Relaxed surfaces of Rb2ZrTe3O12 (R-3m)

Miller indices refer to the conventional cell with roughly a = 7.2 Å, c = 18.2 Å. A slab's termination, or an adsorbate's site, needn't be the most stable one. Unless it was free, the lattice is the bulk crystal's, which may come from another functional.

A (02-27) slab (72 O, 12 Rb, 18 Te and 6 Zr atoms), relaxed in r2SCAN with the first 43 atoms held:
108
Lattice="7.2299 0 0 3.615 18.9846 0 0 0 29.0392" pbc="T T F"
Rb 3.615 16.608 12.166
Te 3.615 3.252 12.413
Te 5.422 12.745 12.413
Te 9.037 12.745 12.413
Rb 7.23 8.881 12.66
O 5.769 18.814 12.878
O 8.691 18.814 12.878
O 7.23 12.525 13.093
O 3.615 8.86 13.261
O 2.189 11.064 13.31
O 5.041 11.064 13.31
Zr 3.615 6.794 13.413
O 2.189 2.524 13.515
O 5.041 2.524 13.515
O 3.615 4.727 13.564
O 7.23 1.062 13.733
O 5.076 13.758 13.947
O 9.384 13.758 13.947
Rb 7.23 4.706 14.165
Te 1.807 0.843 14.412
Te 5.422 0.843 14.412
Te 3.615 10.335 14.412
Rb 7.23 15.965 14.659
O 2.154 6.913 14.877
O 5.076 6.913 14.877
O 3.615 0.624 15.092
O 3.615 15.943 15.26
O 5.041 18.147 15.31
O 9.419 18.147 15.31
Zr 3.615 13.877 15.412
O 2.189 9.607 15.514
O 5.041 9.607 15.514
O 3.615 11.811 15.564
O 7.23 8.145 15.732
O 1.461 1.857 15.947
O 5.769 1.857 15.947
Rb 7.23 11.789 16.164
Te 1.807 7.926 16.411
Te 5.422 7.926 16.411
Te 3.615 17.418 16.411
Rb 3.615 4.063 16.658
O 5.076 13.996 16.876
O 9.384 13.996 16.876
O 6.051 11.051 7.956
O 8.409 11.051 7.956
O 7.23 10.211 8.217
Rb 3.615 8.877 8.599
O 7.23 14.065 9.203
Rb 3.615 14.432 9.201
O 1.459 7.194 9.336
O 5.771 7.194 9.336
Zr 7.23 12.037 9.378
O 3.615 5.593 9.635
O 5.8 16.434 9.667
O 8.66 16.434 9.667
O 5.754 17.781 10.163
O 8.706 17.781 10.163
Te 1.824 5.777 10.4
Te 5.406 5.777 10.4
O 7.23 5.017 10.536
Te 7.23 15.378 10.623
O 5.81 11.812 10.816
O 8.65 11.812 10.816
Rb 7.23 2.039 11.042
O 3.615 1.685 11.288
O 2.18 3.984 11.301
O 5.049 3.984 11.301
Zr 7.23 18.634 11.432
O 5.756 14.426 11.471
O 8.703 14.426 11.471
O 3.615 12.97 11.72
O 2.042 6.669 12.021
O 5.188 6.669 12.021
O 7.23 16.591 12.027
O 3.615 7.663 17.056
O 1.416 6.261 17.358
O 5.813 6.261 17.358
Zr 7.23 1.956 17.457
O 7.23 4.049 17.508
O 5.065 16.669 17.494
O 9.394 16.669 17.494
O 3.615 18.929 17.532
O 5.723 8.943 17.948
O 8.736 8.943 17.948
Rb 7.23 18.789 17.863
O 7.23 15.572 18.405
Te 7.23 5.617 18.54
Te 5.368 14.914 18.476
Te 9.092 14.914 18.476
O 7.23 11.336 18.611
Rb 3.615 11.194 18.803
O 1.572 2.037 18.856
O 5.658 2.037 18.856
O 3.615 15.205 19.272
O 3.615 3.718 19.445
Zr 7.23 9.233 19.353
O 7.23 7.182 19.597
O 5.654 13.441 19.554
O 8.806 13.441 19.554
O 1.414 4.954 19.7
O 5.816 4.954 19.7
Rb 3.615 6.864 19.739
Te 1.873 3.161 20.322
Te 5.356 3.161 20.322
Te 7.23 11.828 20.414
O 5.917 10.355 20.552
O 8.543 10.355 20.552
O 7.23 2.976 20.924

A (22-43) slab (72 O, 12 Rb, 18 Te and 6 Zr atoms), relaxed in r2SCAN with the first 39 atoms held:
108
Lattice="12.5226 0 0 2.0871 12.6506 0 0 0 26.2456" pbc="T T F"
O 2.487 2.59 11.414
O 4.997 7.422 11.367
Rb 8.348 3.02 11.542
O 9.192 8.817 11.746
Zr 4.174 3.743 11.758
O 13.766 11.32 11.77
Rb 12.523 4.465 11.973
O 3.351 0.064 12.149
O 5.861 4.895 12.102
O 0.823 0.798 12.368
O 7.505 11.122 12.434
O 9.995 6.28 12.515
Te 5.218 0.322 12.624
Te 11.479 0.322 12.624
Te 6.261 6.647 12.624
O 2.528 7.014 12.733
O 5.018 2.173 12.814
O 11.7 12.497 12.88
O 7.084 0.58 13.099
O 6.661 8.399 13.146
Rb 12.523 8.829 13.275
O 11.279 1.975 13.478
O 3.331 4.478 13.502
Zr 8.348 9.552 13.49
Rb 4.174 10.274 13.705
O 10.036 10.704 13.834
O 7.525 5.873 13.881
O 4.997 6.607 14.1
O 9.592 4.28 14.166
O 14.169 12.089 14.247
Te 3.131 6.131 14.356
Te 9.392 6.131 14.356
Te 10.436 12.456 14.356
O 4.615 0.172 14.466
O 9.192 7.981 14.547
O 1.264 5.655 14.613
O 11.259 6.389 14.831
O 8.748 1.557 14.878
Rb 2.087 1.987 15.007
O 9.29 4.853 7.111
O 5.167 0.954 7.56
O 12.041 6.534 8.079
O 9.883 1.337 8.349
Zr 10.623 4.933 8.283
Rb 2.182 3.849 8.525
Rb 6.872 4.888 8.533
O 3.137 9.207 8.825
O 11.684 3.263 8.851
O 13.901 12.159 8.916
O 3.768 7.979 9.125
Te 11.474 1.346 9.179
Te 5.357 1.544 9.24
O 7.096 2.116 9.295
O 10.172 8.077 9.292
O 12.679 9.521 9.339
O 3.395 0.895 9.469
Te 12.193 7.766 9.462
O 0.826 1.594 9.609
O 4.71 3.24 9.776
O 9.728 5.518 10.008
O 1.339 6.947 9.958
Zr 2.123 10.567 9.998
Rb 10.547 12 10.051
Rb 6.077 10.018 10.169
O 3.759 11.684 10.395
O 3.318 5.424 10.616
O 5.721 0.334 10.712
Te 2.127 0.813 10.884
Te 9.511 7.178 10.947
Te 3.105 7.263 10.907
O 10.865 1.313 10.985
O 7.612 6.732 11.011
O 11.588 7.254 11.148
O 2.604 9.042 11.317
O 7.504 10.291 15.103
Zr 10.467 2.572 15.302
O 1.71 10.009 15.34
O 2.956 7.72 15.35
O 11.747 11.507 15.512
O 11.952 3.954 15.74
O 9.178 12.391 15.839
O 3.595 5.118 15.936
Te 13.601 11.702 16.038
Te 12.584 5.702 16.129
O 5.321 11.099 16.117
Te 7.271 11.871 16.171
O 11.156 0.92 16.29
O 8.721 6.034 16.269
O 12.815 7.547 16.521
O 2.914 12.283 16.622
Rb 6.186 8.073 16.689
Zr 1.929 8.731 16.926
O 4.469 0.711 16.987
O 9.448 3.311 17.104
Rb 10.205 9.782 17.166
O 1.3 5.026 17.339
O 13.34 10.627 17.576
Te 4.299 11.454 17.634
Te 9.499 5.044 17.658
O 11.203 5.771 17.688
O 3.634 9.721 17.706
O 7.661 10.889 17.668
Te 3.309 5.523 17.823
O 5.06 5.958 18.043
Rb 5.753 2.908 18.065
O 2.575 7.21 18.182
O 3.209 3.976 18.736
O 8.58 5.356 19.138
